Relaxed structures from a DFT study of SiH3(NiPr2) adsorbed on bare β-Ga2O3(010)

They can include metastable forms and reference structures, such as a clean host or a free molecule. Learned potentials proposed many of the starting structures, and made any amorphous part.

A slab (C6Ga48H17NO72Si), relaxed in r2SCAN+rVV10 with the first 40 atoms held:
145
Lattice="11.595 0 0 -2.9132 11.8541 0 0 0 29" pbc="T T F"
O 1.456 0.069 5.014
O 7.253 0.069 5.014
O 1.499 3.641 5.036
O 7.296 3.641 5.036
O 4.134 3.983 5
O 9.931 3.983 5
O -1.263 7.878 5.001
O 4.535 7.878 5.001
O 1.372 8.219 5.035
O 7.17 8.219 5.035
O 1.415 11.791 5.014
O 7.213 11.791 5.014
Ga 1.415 1.8 5.404
Ga 7.213 1.8 5.404
Ga -0.049 4.481 5.366
Ga 5.748 4.481 5.366
Ga 2.92 7.38 5.366
Ga 8.718 7.38 5.366
Ga 1.456 10.06 5.404
Ga 7.253 10.06 5.404
Ga 4.34 0.983 6.488
Ga 10.137 0.983 6.488
Ga 3.006 4.064 6.47
Ga 8.803 4.064 6.47
Ga -0.135 7.796 6.471
Ga 5.663 7.796 6.471
Ga -1.469 10.877 6.488
Ga 4.329 10.877 6.488
O 0.099 5.854 6.574
O 5.896 5.854 6.574
O 2.772 6.006 6.574
O 8.57 6.006 6.574
O 0.068 2.008 6.723
O 5.866 2.008 6.723
O 2.818 2.07 6.684
O 8.616 2.07 6.684
O 0.053 9.79 6.684
O 5.85 9.79 6.684
O 2.803 9.852 6.723
O 8.6 9.852 6.723
O 4.183 4.07 8.047
O 1.493 -0.001 8.081
O 7.299 0.006 8.079
O 1.559 3.879 8.124
O 7.354 3.869 8.136
O 9.972 4.064 8.084
O -1.307 7.788 8.063
O 4.48 7.808 8.053
O 1.308 7.987 8.122
O 7.111 7.982 8.112
O 7.18 11.847 8.074
O 4.298 0.042 8.152
Ga 1.341 1.905 8.242
Ga 7.114 1.912 8.235
Ga -0.003 4.916 8.204
Ga 5.805 4.911 8.181
Ga 8.666 6.938 8.192
Ga 2.864 6.953 8.188
Ga 7.346 9.945 8.235
Ga 1.538 9.979 8.243
Ga 2.992 4.035 9.533
Ga -0.111 7.816 9.55
Ga 5.672 7.848 9.536
Ga 10.144 0.998 9.578
Ga 8.809 4.026 9.61
Ga -1.44 10.834 9.579
Ga 4.345 10.85 9.58
Ga 4.324 1.002 9.744
O 0.154 1.863 9.736
O 2.77 2.042 9.678
O 8.577 2.03 9.657
O 0.005 5.902 9.734
O 2.83 5.947 9.696
O 8.643 5.934 9.703
O 5.848 5.952 9.669
O 0.121 9.806 9.675
O 5.9 9.809 9.662
O 2.73 9.998 9.732
O 8.541 9.979 9.717
O 5.967 1.815 9.767
O 4.269 3.973 10.999
O 1.498 3.872 11.106
O 7.302 3.855 11.063
O 4.426 7.947 11.085
O -1.37 7.962 11.07
O 1.367 7.972 11.094
O 7.178 7.999 11.077
O 10.048 0.054 11.183
Ga 7.221 1.83 11.237
O 9.988 3.896 11.193
Ga 5.793 4.96 11.243
O 4.424 11.733 11.232
O -1.317 11.751 11.2
Ga 1.385 1.862 11.312
Ga -0.062 4.904 11.347
Ga 2.897 6.899 11.312
Ga 8.707 6.915 11.291
Ga 1.558 9.957 11.317
Ga 7.372 9.984 11.309
O 4.297 0.054 11.396
Ga 2.953 4.116 12.335
Ga 4.326 10.268 12.336
Ga 10.212 1.468 12.355
Ga -0.03 7.693 12.383
Ga 5.81 7.697 12.374
Ga -1.493 10.349 12.37
Ga 8.505 4.137 12.54
O 2.882 2.278 12.615
O 5.965 2.01 12.724
O 8.597 2.147 12.661
O 5.843 5.968 12.745
O 0.237 1.891 12.788
O 2.929 5.841 12.78
O 8.731 5.912 12.767
O 0.051 5.979 12.803
O 0.055 9.533 12.766
O 5.884 9.523 12.785
O 2.719 9.786 12.757
O 8.49 9.895 12.785
Ga 4.28 1.149 12.899
H 7.242 3.877 13.729
Si 6.14 2.713 14.235
H 3.317 11.664 14.424
H 5.156 3.796 14.47
H 1.018 10.576 14.452
N 4.8 1.264 14.841
H 1.969 1.544 14.807
H 2.586 3.181 15.021
H 7.136 2.302 15.236
C 2.607 11.846 15.243
C 1.664 10.654 15.324
H 2.243 9.731 15.353
C 2.497 2.202 15.496
C 3.845 1.667 15.947
H 1.051 10.692 16.226
H 1.875 2.336 16.384
C 6.32 0.059 16.545
H 3.639 0.749 16.5
H 4.436 3.681 16.545
H 7.049 0.865 16.571
H 3.946 10.971 16.648
C 4.469 2.663 16.933
H 5.5 2.424 17.186
H 5.662 0.148 17.41
H 3.888 2.647 17.857

A slab (C6Ga48H17NO72Si), relaxed in r2SCAN+rVV10 with the first 40 atoms held:
145
Lattice="11.595 0 0 -2.9132 11.8541 0 0 0 29" pbc="T T F"
O 1.456 0.069 5.014
O 7.253 0.069 5.014
O 1.499 3.641 5.036
O 7.296 3.641 5.036
O 4.134 3.983 5
O 9.931 3.983 5
O -1.263 7.878 5.001
O 4.535 7.878 5.001
O 1.372 8.219 5.035
O 7.17 8.219 5.035
O 1.415 11.791 5.014
O 7.213 11.791 5.014
Ga 1.415 1.8 5.404
Ga 7.213 1.8 5.404
Ga -0.049 4.481 5.366
Ga 5.748 4.481 5.366
Ga 2.92 7.38 5.366
Ga 8.718 7.38 5.366
Ga 1.456 10.06 5.404
Ga 7.253 10.06 5.404
Ga 4.34 0.983 6.488
Ga 10.137 0.983 6.488
Ga 3.006 4.064 6.47
Ga 8.803 4.064 6.47
Ga -0.135 7.796 6.471
Ga 5.663 7.796 6.471
Ga -1.469 10.877 6.488
Ga 4.329 10.877 6.488
O 0.099 5.854 6.574
O 5.896 5.854 6.574
O 2.772 6.006 6.574
O 8.57 6.006 6.574
O 0.068 2.008 6.723
O 5.866 2.008 6.723
O 2.818 2.07 6.684
O 8.616 2.07 6.684
O 0.053 9.79 6.684
O 5.85 9.79 6.684
O 2.803 9.852 6.723
O 8.6 9.852 6.723
O -1.317 7.783 8.049
O 4.294 0.016 8.093
O 7.29 0.006 8.086
O 10.082 0.003 8.084
O 1.562 3.869 8.118
O 7.352 3.878 8.127
O 4.185 4.065 8.057
O 9.981 4.066 8.055
O 4.485 7.797 8.058
O 1.305 7.985 8.119
O 7.112 7.987 8.13
O -1.42 11.829 8.133
Ga 1.331 1.885 8.239
Ga 7.123 1.909 8.245
Ga 0.009 4.909 8.188
Ga 5.799 4.922 8.195
Ga 8.66 6.936 8.193
Ga 2.864 6.951 8.189
Ga 1.534 9.963 8.242
Ga 7.355 9.956 8.244
Ga 2.99 4.034 9.541
Ga 8.796 4.017 9.542
Ga -0.132 7.823 9.533
Ga 4.318 1.027 9.608
Ga 10.115 1.007 9.593
Ga 5.666 7.848 9.551
Ga 4.342 10.854 9.597
O 0.137 1.862 9.727
O 5.939 1.867 9.738
O 2.756 2.053 9.677
O 8.567 2.057 9.67
O 0.036 5.91 9.7
O 2.84 5.94 9.696
O 5.823 5.939 9.703
O 8.607 5.918 9.699
O 0.104 9.808 9.675
O 5.901 9.818 9.675
O 2.728 9.994 9.73
O 8.526 10.02 9.742
Ga -1.442 10.865 9.71
O -1.395 7.886 11.024
O 1.518 3.884 11.091
O 4.253 3.94 11.054
O 7.276 3.86 11.121
O 10.033 3.931 11.081
O 1.362 7.977 11.087
O 4.397 7.952 11.081
O 7.142 7.996 11.097
O 4.211 0.067 11.199
O 10.032 0.098 11.235
O 4.434 11.786 11.223
Ga 1.319 1.895 11.302
Ga 7.058 1.874 11.348
Ga -0.02 4.946 11.311
Ga 5.767 4.963 11.301
Ga 2.879 6.904 11.303
Ga 8.664 6.912 11.289
Ga 1.514 9.978 11.297
Ga 7.384 9.994 11.313
O -1.392 11.808 11.35
Ga -0.068 7.732 12.342
Ga 10.135 1.534 12.364
Ga 2.925 4.131 12.374
Ga 8.673 4.157 12.385
Ga 5.753 7.733 12.386
Ga 4.287 10.378 12.392
Ga 4.323 1.337 12.515
O 0.134 2.117 12.721
O 0.044 9.57 12.662
O 5.932 1.93 12.812
O 2.815 2.304 12.778
O 8.586 2.324 12.794
O 2.873 5.86 12.784
O 8.651 5.888 12.786
O -0.013 6.006 12.781
O 5.79 6.002 12.784
O 5.829 9.56 12.797
O 8.489 9.838 12.758
O 2.661 9.927 12.785
Ga -1.506 10.566 12.754
H 1.074 11.853 13.895
H 1.232 1.012 14.11
H -1.912 8.259 14.058
H 7.798 11.555 14.43
N -1.195 10.941 14.805
C 1.064 0.465 15.039
H 1.185 9.601 14.994
Si 0.598 10.938 14.985
H 10.738 1.357 15.107
H -0.445 8.174 15.106
C -1.51 8.408 15.062
C 11.15 0.35 15.197
H 8.677 9.925 15.418
C -1.85 9.801 15.586
H 9.571 7.677 15.688
H 2.696 1.619 15.921
C 1.665 1.337 16.136
H 1.087 2.263 16.157
H 0.999 11.637 16.227
H 7.937 11.82 16.175
H 1.629 0.892 17.13
C -1.554 9.891 17.078
H -0.488 9.764 17.289
H -1.878 10.835 17.509
H -2.082 9.088 17.595

A slab (C6Ga48H17NO72Si), relaxed in r2SCAN+rVV10 with the first 40 atoms held:
145
Lattice="11.595 0 0 -2.9132 11.8541 0 0 0 29" pbc="T T F"
O 1.456 0.069 5.014
O 7.253 0.069 5.014
O 1.499 3.641 5.036
O 7.296 3.641 5.036
O 4.134 3.983 5
O 9.931 3.983 5
O -1.263 7.878 5.001
O 4.535 7.878 5.001
O 1.372 8.219 5.035
O 7.17 8.219 5.035
O 1.415 11.791 5.014
O 7.213 11.791 5.014
Ga 1.415 1.8 5.404
Ga 7.213 1.8 5.404
Ga -0.049 4.481 5.366
Ga 5.748 4.481 5.366
Ga 2.92 7.38 5.366
Ga 8.718 7.38 5.366
Ga 1.456 10.06 5.404
Ga 7.253 10.06 5.404
Ga 4.34 0.983 6.488
Ga 10.137 0.983 6.488
Ga 3.006 4.064 6.47
Ga 8.803 4.064 6.47
Ga -0.135 7.796 6.471
Ga 5.663 7.796 6.471
Ga -1.469 10.877 6.488
Ga 4.329 10.877 6.488
O 0.099 5.854 6.574
O 5.896 5.854 6.574
O 2.772 6.006 6.574
O 8.57 6.006 6.574
O 0.068 2.008 6.723
O 5.866 2.008 6.723
O 2.818 2.07 6.684
O 8.616 2.07 6.684
O 0.053 9.79 6.684
O 5.85 9.79 6.684
O 2.803 9.852 6.723
O 8.6 9.852 6.723
O 4.21 4.067 8.043
O 9.99 4.07 8.046
O -1.31 7.787 8.049
O 4.283 0.006 8.087
O 10.099 0.029 8.121
O 1.567 3.873 8.14
O 7.362 3.877 8.116
O 4.474 7.776 8.057
O 1.319 7.982 8.128
O 7.098 7.98 8.117
O -1.424 11.85 8.104
O 4.374 11.851 8.093
Ga 1.308 1.897 8.239
Ga 7.127 1.901 8.247
Ga 0.009 4.918 8.193
Ga 5.826 4.933 8.194
Ga 2.859 6.927 8.2
Ga 8.659 6.955 8.186
Ga 1.551 9.953 8.25
Ga 7.332 9.971 8.25
Ga 3.043 4.016 9.514
Ga 8.802 4.026 9.531
Ga -0.129 7.843 9.537
Ga 5.662 7.842 9.541
Ga 4.319 1.007 9.596
O 5.894 9.787 9.646
Ga -1.448 10.824 9.618
Ga 4.362 10.848 9.613
Ga 10.098 1.01 9.681
O 0.119 1.886 9.748
O 5.936 1.855 9.744
O 2.761 2.072 9.672
O 8.556 2.058 9.662
O 0.081 5.941 9.691
O 2.834 5.906 9.716
O 5.81 5.928 9.716
O 8.611 5.931 9.683
O 0.108 9.802 9.662
O 2.732 10.013 9.746
O 8.546 9.951 9.72
O 10.064 3.992 11.022
O -1.377 7.88 11.041
O 4.234 3.902 11.084
O 7.29 3.873 11.089
O 4.418 7.931 11.076
O 1.381 8.005 11.118
O 7.193 7.987 11.129
O 10.08 0.007 11.237
O 4.211 0.072 11.216
O 1.397 3.813 11.234
O -1.377 11.833 11.192
O 4.471 11.784 11.24
Ga 1.287 1.865 11.258
Ga 7.131 1.885 11.336
Ga 5.776 4.939 11.313
Ga -0.043 5.022 11.309
Ga 2.889 6.916 11.306
Ga 8.695 6.87 11.303
Ga 1.586 9.987 11.349
Ga 7.474 9.947 11.354
Ga 8.737 4.095 12.344
Ga 4.355 1.45 12.4
Ga 2.88 4.125 12.375
Ga 5.775 7.709 12.383
Ga -0.061 7.779 12.374
Ga 4.362 10.4 12.448
O 8.642 2.282 12.63
Ga -1.399 10.649 12.618
O 2.758 2.244 12.732
O 0.08 9.603 12.724
Ga 9.835 0.898 12.844
O 5.95 1.982 12.791
O 8.671 5.821 12.779
O 2.859 5.856 12.772
O 0.006 6.048 12.804
O 5.772 5.981 12.79
O 5.889 9.526 12.786
O 2.732 9.936 12.81
O 8.61 9.93 12.807
O 0.069 1.633 12.985
H 1.889 0.088 13.859
H 9.412 0.045 14.05
H 1.311 3.806 14.081
Si 0.781 1.117 14.373
H 3.703 3.343 14.91
H 3.24 5.06 15.011
H 11.544 0.139 15.09
C 1.558 3.699 15.146
C 3.025 4.058 15.387
N 1.256 2.296 15.482
H 0.829 5.684 15.476
H -0.414 4.446 15.65
C 0.631 4.681 15.855
H 3.259 4.053 16.453
H 3.287 0.877 16.599
H -1.044 11.667 16.648
C 1.413 1.924 16.911
H 0.792 4.676 16.935
C 2.322 0.711 17.08
H 11.138 0.858 17.217
H 1.912 2.772 17.385
H -0.568 2.602 17.477
C 0.07 1.729 17.611
H 2.493 0.506 18.138
H 0.222 1.573 18.681

A slab (C6Ga48H17NO72Si), relaxed in r2SCAN+rVV10 with the first 40 atoms held:
145
Lattice="11.595 0 0 -2.9132 11.8541 0 0 0 29" pbc="T T F"
O 1.456 0.069 5.014
O 7.253 0.069 5.014
O 1.499 3.641 5.036
O 7.296 3.641 5.036
O 4.134 3.983 5
O 9.931 3.983 5
O -1.263 7.878 5.001
O 4.535 7.878 5.001
O 1.372 8.219 5.035
O 7.17 8.219 5.035
O 1.415 11.791 5.014
O 7.213 11.791 5.014
Ga 1.415 1.8 5.404
Ga 7.213 1.8 5.404
Ga -0.049 4.481 5.366
Ga 5.748 4.481 5.366
Ga 2.92 7.38 5.366
Ga 8.718 7.38 5.366
Ga 1.456 10.06 5.404
Ga 7.253 10.06 5.404
Ga 4.34 0.983 6.488
Ga 10.137 0.983 6.488
Ga 3.006 4.064 6.47
Ga 8.803 4.064 6.47
Ga -0.135 7.796 6.471
Ga 5.663 7.796 6.471
Ga -1.469 10.877 6.488
Ga 4.329 10.877 6.488
O 0.099 5.854 6.574
O 5.896 5.854 6.574
O 2.772 6.006 6.574
O 8.57 6.006 6.574
O 0.068 2.008 6.723
O 5.866 2.008 6.723
O 2.818 2.07 6.684
O 8.616 2.07 6.684
O 0.053 9.79 6.684
O 5.85 9.79 6.684
O 2.803 9.852 6.723
O 8.6 9.852 6.723
O 4.191 4.071 8.044
O 4.293 0.018 8.126
O 10.088 0.035 8.135
O 1.562 3.873 8.125
O 7.379 3.878 8.112
O 9.996 4.075 8.053
O -1.304 7.794 8.066
O 4.484 7.787 8.051
O 1.312 7.983 8.133
O 7.116 7.992 8.119
O -1.414 11.849 8.086
O 4.381 11.844 8.088
Ga 7.142 1.896 8.171
Ga 0.021 4.927 8.2
Ga 5.812 4.904 8.18
Ga 2.866 6.939 8.193
Ga 8.666 6.956 8.193
Ga 1.533 9.965 8.244
Ga 1.33 1.899 8.254
Ga 7.345 9.979 8.252
Ga 3.016 4 9.539
Ga 8.821 4.064 9.534
Ga 5.683 7.828 9.528
O 5.903 1.907 9.627
Ga -0.122 7.834 9.559
Ga 4.359 10.807 9.589
Ga -1.441 10.86 9.607
Ga 4.302 1 9.686
Ga 10.14 0.982 9.727
O 0.16 1.831 9.748
O 2.776 2.049 9.66
O 8.575 2.049 9.653
O 0.027 5.92 9.728
O 2.83 5.909 9.69
O 5.878 5.925 9.678
O 8.659 5.959 9.712
O 0.109 9.806 9.689
O 5.906 9.786 9.659
O 2.731 9.992 9.727
O 8.539 10.001 9.744
Ga 7.159 1.903 11.008
O 4.436 7.873 11.033
O 1.505 3.845 11.106
O 7.343 3.873 11.068
O 10.035 3.912 11.061
O 4.284 3.954 11.052
O -1.365 7.942 11.119
O 1.403 7.979 11.111
O 7.195 7.987 11.131
O -1.317 11.767 11.249
O 4.423 11.839 11.153
O 10.016 0.027 11.313
O 4.333 0.086 11.349
Ga -0.019 4.908 11.323
Ga 5.806 4.976 11.281
Ga 2.911 6.868 11.296
Ga 8.706 6.887 11.346
Ga 1.646 9.963 11.343
Ga 1.232 1.864 11.382
Ga 7.389 9.969 11.354
Ga 2.925 4.097 12.357
Ga 8.74 4.057 12.388
Ga 0.02 7.691 12.391
Ga 5.749 7.743 12.367
Ga -1.427 10.319 12.383
Ga 4.409 10.607 12.527
O 6.048 2.083 12.553
O -0.002 2.041 12.717
O 2.818 2.267 12.728
O 5.873 9.576 12.738
O 2.844 9.851 12.743
Ga 4.333 1.258 12.785
O 2.884 5.83 12.778
O 8.678 5.793 12.794
O 0.007 5.966 12.795
O 5.822 6.004 12.774
O 0.138 9.534 12.792
O 8.552 9.879 12.81
Ga 10.212 0.962 12.956
O 8.457 2.235 12.963
H 7.369 0.176 13.844
H 4.778 3.693 13.802
Si 6.972 1.667 13.878
H 9.831 0.174 14.213
H 2.22 10.943 14.337
N 5.118 1.137 14.621
H -0.131 11.672 14.8
C 4.766 3.638 14.892
H 7.328 2.386 15.113
H 5.733 4.033 15.206
H 4.006 4.334 15.248
C 2.012 11.606 15.181
H 3.409 2.075 15.411
C 4.489 2.239 15.454
C 0.565 11.343 15.581
H 0.42 10.27 15.714
H 4.011 11.53 16.061
H 3.014 10.109 16.332
C 2.994 11.2 16.281
H 0.277 11.843 16.508
C 4.914 2.24 16.921
H 6 2.247 17.023
H 2.726 11.57 17.268
H 4.529 3.149 17.387
H 4.516 1.395 17.477
